Relaxed crystal structures

Tl2MoSe4 (P-62m), relaxed in r2SCAN:
{"group": "P-62m", "cell": {"a": 6.906, "c": 4.858}, "sites": [["Tl", "2c", "1/3", "2/3", 0], ["Mo", "1b", 0, 0, 0.5], ["Se", "1a", 0, 0, 0], ["Se", "3g", 0.348, 0, 0.5]]}

Tl2MoSe4 (Pnma), relaxed in r2SCAN:
{"group": "Pnma", "cell": {"a": 9.854, "b": 7.171, "c": 12.55}, "sites": [["Tl", "4c", 0.6373, 0.25, 0.3831], ["Tl", "4c", 0.9477, 0.25, 0.6345], ["Mo", "4c", 0.2536, 0.25, 0.4439], ["Se", "4c", 0.0256, 0.25, 0.3906], ["Se", "4c", 0.2617, 0.25, 0.6284], ["Se", "8d", 0.3665, 0.9908, 0.3816]]}

Tl2MoSe4 (C2), relaxed in r2SCAN:
{"group": "C2", "cell": {"a": 6.794, "b": 11.487, "c": 20.55, "beta": 90.04}, "sites": [["Tl", "2a", 0, 0.2499, 0], ["Tl", "2a", 0, 0.75, 0], ["Tl", "4c", 0.0035, -0.0112, 0.1442], ["Tl", "4c", 0.4971, 0.011, 0.1443], ["Tl", "4c", 0.0009, 0.2503, 0.2663], ["Se", "4c", 0.7644, 0.1793, 0.1422], ["Se", "4c", 0.7363, 0.8205, 0.142], ["Se", "4c", 0.2502, -0.0001, 0.0419], ["Se", "4c", 0.2504, -0.0005, 0.2454], ["Mo", "2b", 0, 0.2575, 0.5], ["Mo", "2b", 0, 0.758, 0.5], ["Mo", "4c", 0.2505, 0.5072, 0.5002], ["Se", "4c", 0.0001, 0.4249, 0.4201], ["Se", "4c", -0.0004, 0.9249, 0.4198], ["Se", "4c", 0.2495, 0.6747, 0.4202], ["Se", "4c", 0.7502, 0.6749, 0.4202]]}

Tl2MoSe4 (C2), relaxed in r2SCAN:
{"group": "C2", "cell": {"a": 11.481, "b": 6.811, "c": 39.228, "beta": 95.35}, "sites": [["Tl", "2a", 0, 0, 0], ["Tl", "2a", 0, 0.5001, 0], ["Tl", "4c", 0.7716, 0.0002, 0.0751], ["Tl", "4c", 0.7762, 0.4996, 0.0751], ["Se", "4c", 0.9546, 0.7534, 0.075], ["Se", "4c", 0.5932, 0.7465, 0.075], ["Se", "4c", 0.7569, 0.25, 0.0217], ["Se", "4c", 0.7908, 0.2499, 0.1284], ["Tl", "4c", 0.0472, -0.0002, 0.1482], ["Tl", "4c", 0.0482, 0.4996, 0.1514], ["Tl", "4c", 0.8082, 0.5032, 0.226], ["Tl", "4c", 0.8358, 0.9966, 0.2261], ["Se", "4c", 0.0007, 0.2679, 0.225], ["Se", "4c", 0.6425, 0.2321, 0.2248], ["Se", "4c", 0.805, 0.7501, 0.1723], ["Se", "4c", 0.8384, 0.7497, 0.2792], ["Tl", "4c", 0.0928, 0.5009, 0.2904], ["Mo", "4c", 0.1398, -0.0006, 0.4133], ["Mo", "4c", 0.1395, 0.4996, 0.4132], ["Mo", "4c", 0.3894, 0.2493, 0.4132], ["Mo", "4c", 0.3894, 0.7498, 0.4133], ["Se", "4c", 0.2936, -0.0006, 0.3711], ["Se", "4c", 0.2938, 0.4997, 0.3712], ["Se", "4c", 0.5436, 0.2501, 0.3712], ["Se", "4c", 0.5435, 0.7491, 0.3713], ["Se", "4c", 0.3205, -0.0004, 0.4553], ["Se", "4c", 0.3203, 0.4994, 0.4552], ["Se", "4c", 0.5704, 0.2494, 0.4552], ["Se", "4c", 0.5705, 0.7497, 0.4552]]}

Tl2MoSe4 (P31m), relaxed in r2SCAN:
{"group": "P31m", "cell": {"a": 9.07, "c": 8.875}, "sites": [["Mo", "3c", 0.1794, 0, 0], ["Se", "1a", 0, 0, 0.2073], ["Se", "3c", 0.76, 0, 0.8371], ["Se", "6d", 0.4447, 0.1529, 0.1751], ["Se", "2b", "1/3", "2/3", 0.629], ["Tl", "3c", 0.639, 0, 0.4301], ["Tl", "3c", 0.4316, 0, 0.7889]]}

Tl2MoSe4 (Pma2), relaxed in r2SCAN:
{"group": "Pma2", "cell": {"a": 6.506, "b": 19.494, "c": 5.717}, "sites": [["Tl", "2c", 0.25, 0.0812, 0.0007], ["Tl", "2c", 0.25, 0.9188, 0.5], ["Se", "2c", 0.25, 0.9226, 0], ["Se", "2c", 0.25, 0.0775, 0.5006], ["Tl", "2c", 0.25, 0.2284, 0.5007], ["Tl", "2c", 0.25, 0.7713, 0], ["Se", "2c", 0.25, 0.2343, 0.0012], ["Se", "2c", 0.25, 0.766, 0.4994], ["Mo", "2b", 0, 0.5, -0.0743], ["Mo", "2c", 0.25, 0.5002, 0.4253], ["Se", "4d", 0.0001, 0.4142, 0.258], ["Se", "2c", 0.25, 0.4146, 0.7573], ["Se", "2c", 0.25, 0.5856, 0.7584]]}

Tl2WSe4 (C2), relaxed in r2SCAN:
{"group": "C2", "cell": {"a": 6.776, "b": 11.48, "c": 20.683, "beta": 90.09}, "sites": [["Tl", "2a", 0, 0.2499, 0], ["Tl", "2a", 0, 0.75, 0], ["Tl", "4c", 0.0038, -0.0111, 0.1435], ["Tl", "4c", 0.4975, 0.011, 0.1436], ["Tl", "4c", 0.0016, 0.2502, 0.2649], ["Se", "4c", 0.7648, 0.1796, 0.1415], ["Se", "4c", 0.7366, 0.8202, 0.1413], ["Se", "4c", 0.2503, -0.0001, 0.0417], ["Se", "4c", 0.251, -0.0004, 0.2442], ["W", "2b", 0, 0.2565, 0.5], ["W", "2b", 0, 0.7569, 0.5], ["W", "4c", 0.2505, 0.5062, 0.5001], ["Se", "4c", -0.0002, 0.4239, 0.4203], ["Se", "4c", -0.0005, 0.9239, 0.42], ["Se", "4c", 0.2493, 0.6737, 0.4204], ["Se", "4c", 0.75, 0.6738, 0.4204]]}

Tl2WSe4 (Pnma), relaxed in r2SCAN:
{"group": "Pnma", "cell": {"a": 9.889, "b": 7.22, "c": 12.625}, "sites": [["Tl", "4c", 0.6366, 0.25, 0.3849], ["Tl", "4c", 0.9471, 0.25, 0.6348], ["W", "4c", 0.2532, 0.25, 0.4438], ["Se", "4c", 0.026, 0.25, 0.3906], ["Se", "4c", 0.2619, 0.25, 0.6273], ["Se", "8d", 0.3654, 0.9918, 0.3812]]}

Tl2MoSe4 (C2), relaxed in r2SCAN+rVV10:
{"group": "C2", "cell": {"a": 6.756, "b": 11.406, "c": 19.899, "beta": 90.03}, "sites": [["Tl", "2a", 0, 0.2499, 0], ["Tl", "2a", 0, 0.7499, 0], ["Tl", "4c", 0.0031, -0.0091, 0.1458], ["Tl", "4c", 0.4972, 0.009, 0.1461], ["Tl", "4c", 0.0015, 0.2505, 0.2705], ["Se", "4c", 0.7608, 0.1811, 0.1444], ["Se", "4c", 0.7396, 0.8187, 0.1439], ["Se", "4c", 0.2503, -0.0001, 0.0402], ["Se", "4c", 0.2498, -0.001, 0.2506], ["Mo", "2b", 0, 0.2587, 0.5], ["Mo", "2b", 0, 0.7596, 0.5], ["Mo", "4c", 0.2508, 0.5083, 0.5003], ["Se", "4c", 0.0005, 0.4264, 0.4173], ["Se", "4c", -0.0007, 0.9263, 0.4167], ["Se", "4c", 0.2491, 0.6759, 0.4173], ["Se", "4c", 0.7508, 0.6762, 0.4174]]}

Tl2MoSe4 (P21/c), relaxed in r2SCAN:
{"group": "P2_1/c", "cell": {"a": 8.797, "b": 9.178, "c": 12.256, "beta": 115.99}, "sites": [["Tl", "4e", 0.0292, 0.197, 0.3571], ["Tl", "4e", 0.4208, 0.1309, 0.1626], ["Mo", "4e", 0.2927, 0.6999, 0.9862], ["Se", "4e", 0.0793, 0.63, 0.4332], ["Se", "4e", 0.2513, 0.5173, 0.1034], ["Se", "4e", 0.278, 0.6056, 0.8075], ["Se", "4e", 0.4468, 0.189, 0.9032]]}
